Relaxed structures from a DFT study of atomic N adsorbed on N-terminated ε-TaN(10-11)

They can include metastable forms and reference structures, such as a clean host or a free molecule. Learned potentials proposed many of the starting structures, and made any amorphous part.

A slab (N49Ta48), relaxed in rev-vdW-DF2 with the first 56 atoms held:
97
Lattice="10.7408 0 0 0 10.4199 0 0 0 22.5" pbc="T T F"
N 3.712 1.023 6
N 9.083 3.628 6
N 3.712 6.233 6
N 9.083 8.838 6
Ta 5.541 0 6.553
Ta 0.17 2.605 6.553
Ta 5.541 5.21 6.553
Ta 0.17 7.815 6.553
Ta 2.224 0 6.961
N 7.594 0.559 6.961
Ta 7.594 2.605 6.961
N 2.224 3.164 6.961
Ta 2.224 5.21 6.961
N 7.594 5.769 6.961
Ta 7.594 7.815 6.961
N 2.224 8.374 6.961
Ta 9.648 0 7.369
Ta 4.277 2.605 7.369
Ta 9.648 5.21 7.369
Ta 4.277 7.815 7.369
N 0.735 1.023 7.922
N 6.106 3.628 7.922
N 0.735 6.233 7.922
N 6.106 8.838 7.922
N 5.292 1.023 8.447
N 10.662 3.628 8.447
N 5.292 6.233 8.447
N 10.662 8.838 8.447
Ta 7.12 0 9
Ta 1.75 2.605 9
Ta 7.12 5.21 9
Ta 1.75 7.815 9
Ta 3.803 0 9.408
N 9.174 0.559 9.408
Ta 9.174 2.605 9.408
N 3.803 3.164 9.408
Ta 3.803 5.21 9.408
N 9.174 5.769 9.408
Ta 9.174 7.815 9.408
N 3.803 8.374 9.408
Ta 0.486 0 9.816
Ta 5.857 2.605 9.816
Ta 0.486 5.21 9.816
Ta 5.857 7.815 9.816
N 2.315 1.023 10.369
N 7.685 3.628 10.369
N 2.315 6.233 10.369
N 7.685 8.838 10.369
N 6.872 1.023 10.894
N 1.501 3.628 10.894
N 6.872 6.233 10.894
N 1.501 8.838 10.894
Ta 8.7 0 11.447
Ta 3.33 2.605 11.447
Ta 8.7 5.21 11.447
Ta 3.33 7.815 11.447
Ta 0.016 2.6 11.848
N 0.007 0.558 11.853
N 5.38 3.149 11.865
Ta 5.394 5.194 11.861
N 0.017 5.774 11.869
Ta 0.015 7.811 11.859
N 5.378 8.359 11.88
Ta 5.387 10.405 11.86
Ta 2.067 0.024 12.242
Ta 7.436 2.599 12.265
Ta 2.074 5.216 12.283
Ta 7.427 7.808 12.279
N 3.892 1.022 12.804
N 9.274 3.63 12.797
N 3.917 6.231 12.826
N 9.275 8.836 12.809
N 3.026 8.853 13.205
N 8.417 1.004 13.334
N 3.047 3.596 13.33
N 8.418 6.207 13.347
Ta 10.36 0.007 13.939
Ta 4.976 2.576 13.934
Ta 10.364 5.257 13.942
Ta 4.925 7.799 13.972
N 1.631 0.598 14.314
Ta 1.476 2.609 14.262
N 7 3.169 14.321
Ta 6.869 5.183 14.264
N 6.958 8.396 14.33
Ta 6.86 10.418 14.264
N 1.684 5.834 14.375
Ta 1.65 7.873 14.43
Ta 9.1 2.64 14.59
Ta 3.743 5.154 14.618
Ta 9.119 7.85 14.609
Ta 3.622 10.311 14.681
N 5.336 0.896 15.149
N 0.003 3.592 15.158
N 5.367 6.126 15.165
N 0.024 8.797 15.167
N 3.396 8.516 15.513

A slab (N49Ta48), relaxed in rev-vdW-DF2 with the first 56 atoms held:
97
Lattice="10.7408 0 0 0 10.4199 0 0 0 22.5" pbc="T T F"
N 3.712 1.023 6
N 9.083 3.628 6
N 3.712 6.233 6
N 9.083 8.838 6
Ta 5.541 0 6.553
Ta 0.17 2.605 6.553
Ta 5.541 5.21 6.553
Ta 0.17 7.815 6.553
Ta 2.224 0 6.961
N 7.594 0.559 6.961
Ta 7.594 2.605 6.961
N 2.224 3.164 6.961
Ta 2.224 5.21 6.961
N 7.594 5.769 6.961
Ta 7.594 7.815 6.961
N 2.224 8.374 6.961
Ta 9.648 0 7.369
Ta 4.277 2.605 7.369
Ta 9.648 5.21 7.369
Ta 4.277 7.815 7.369
N 0.735 1.023 7.922
N 6.106 3.628 7.922
N 0.735 6.233 7.922
N 6.106 8.838 7.922
N 5.292 1.023 8.447
N 10.662 3.628 8.447
N 5.292 6.233 8.447
N 10.662 8.838 8.447
Ta 7.12 0 9
Ta 1.75 2.605 9
Ta 7.12 5.21 9
Ta 1.75 7.815 9
Ta 3.803 0 9.408
N 9.174 0.559 9.408
Ta 9.174 2.605 9.408
N 3.803 3.164 9.408
Ta 3.803 5.21 9.408
N 9.174 5.769 9.408
Ta 9.174 7.815 9.408
N 3.803 8.374 9.408
Ta 0.486 0 9.816
Ta 5.857 2.605 9.816
Ta 0.486 5.21 9.816
Ta 5.857 7.815 9.816
N 2.315 1.023 10.369
N 7.685 3.628 10.369
N 2.315 6.233 10.369
N 7.685 8.838 10.369
N 6.872 1.023 10.894
N 1.501 3.628 10.894
N 6.872 6.233 10.894
N 1.501 8.838 10.894
Ta 8.7 0 11.447
Ta 3.33 2.605 11.447
Ta 8.7 5.21 11.447
Ta 3.33 7.815 11.447
Ta 5.386 10.415 11.848
N 0.01 0.544 11.865
Ta 0.024 2.589 11.861
N 5.387 3.169 11.869
Ta 5.386 5.206 11.859
N 0.007 5.754 11.88
Ta 0.017 7.8 11.86
N 5.377 8.373 11.853
Ta 7.438 7.838 12.242
Ta 7.444 2.611 12.283
Ta 2.057 5.203 12.279
Ta 2.065 10.414 12.265
N 3.904 1.026 12.797
N 9.287 3.626 12.826
N 3.905 6.232 12.809
N 9.262 8.836 12.804
N 8.396 6.247 13.205
N 8.418 0.991 13.33
N 3.048 3.602 13.347
N 3.046 8.819 13.334
Ta 4.993 2.653 13.942
Ta 4.99 7.822 13.939
Ta 10.346 10.391 13.934
Ta 10.296 5.195 13.972
Ta 6.847 0.004 14.262
N 1.63 0.564 14.321
Ta 1.499 2.579 14.264
N 1.588 5.791 14.33
Ta 1.489 7.814 14.264
N 7.001 8.413 14.314
N 7.054 3.229 14.375
Ta 7.02 5.269 14.431
Ta 3.73 0.036 14.59
Ta 9.113 2.549 14.618
Ta 3.749 5.245 14.609
Ta 8.992 7.706 14.681
N 10.706 8.711 15.149
N 5.374 0.987 15.158
N 10.737 3.521 15.165
N 5.394 6.193 15.167
N 8.765 5.911 15.513

A slab (N49Ta48), relaxed in rev-vdW-DF2 with the first 56 atoms held:
97
Lattice="10.7408 0 0 0 10.4199 0 0 0 22.5" pbc="T T F"
N 3.712 1.023 6
N 9.083 3.628 6
N 3.712 6.233 6
N 9.083 8.838 6
Ta 5.541 0 6.553
Ta 0.17 2.605 6.553
Ta 5.541 5.21 6.553
Ta 0.17 7.815 6.553
Ta 2.224 0 6.961
N 7.594 0.559 6.961
Ta 7.594 2.605 6.961
N 2.224 3.164 6.961
Ta 2.224 5.21 6.961
N 7.594 5.769 6.961
Ta 7.594 7.815 6.961
N 2.224 8.374 6.961
Ta 9.648 0 7.369
Ta 4.277 2.605 7.369
Ta 9.648 5.21 7.369
Ta 4.277 7.815 7.369
N 0.735 1.023 7.922
N 6.106 3.628 7.922
N 0.735 6.233 7.922
N 6.106 8.838 7.922
N 5.292 1.023 8.447
N 10.662 3.628 8.447
N 5.292 6.233 8.447
N 10.662 8.838 8.447
Ta 7.12 0 9
Ta 1.75 2.605 9
Ta 7.12 5.21 9
Ta 1.75 7.815 9
Ta 3.803 0 9.408
N 9.174 0.559 9.408
Ta 9.174 2.605 9.408
N 3.803 3.164 9.408
Ta 3.803 5.21 9.408
N 9.174 5.769 9.408
Ta 9.174 7.815 9.408
N 3.803 8.374 9.408
Ta 0.486 0 9.816
Ta 5.857 2.605 9.816
Ta 0.486 5.21 9.816
Ta 5.857 7.815 9.816
N 2.315 1.023 10.369
N 7.685 3.628 10.369
N 2.315 6.233 10.369
N 7.685 8.838 10.369
N 6.872 1.023 10.894
N 1.501 3.628 10.894
N 6.872 6.233 10.894
N 1.501 8.838 10.894
Ta 8.7 0 11.447
Ta 3.33 2.605 11.447
Ta 8.7 5.21 11.447
Ta 3.33 7.815 11.447
N 0.01 5.758 11.849
Ta 0.03 7.795 11.849
Ta 5.379 10.411 11.834
N 0.011 0.546 11.871
Ta 0.019 2.59 11.86
N 5.376 3.16 11.853
Ta 5.388 5.202 11.854
N 5.381 8.367 11.851
Ta 2.066 0.003 12.272
Ta 7.426 2.621 12.26
Ta 2.067 5.194 12.259
Ta 7.44 7.796 12.271
N 3.913 1.019 12.796
N 9.268 3.634 12.796
N 3.892 6.229 12.793
N 9.295 8.834 12.818
N 8.413 1.045 13.283
N 3.055 3.599 13.329
N 3.043 8.827 13.324
N 8.438 6.229 13.39
Ta 5.001 2.607 13.934
Ta 10.356 5.206 13.926
Ta 4.95 7.838 13.918
Ta 10.356 0.021 14.006
Ta 1.532 7.757 14.23
N 1.645 0.614 14.323
Ta 1.499 2.616 14.264
N 6.999 3.214 14.328
Ta 6.858 5.223 14.269
N 1.631 5.728 14.33
N 6.927 8.353 14.278
Ta 6.947 10.377 14.354
Ta 3.757 0.036 14.605
Ta 9.098 2.604 14.572
Ta 3.723 5.232 14.594
Ta 9.038 8.027 14.677
N 0.158 8.739 15.138
N 5.393 0.964 15.172
N 10.73 3.567 15.162
N 5.355 6.193 15.157
N 8.695 10.009 15.321
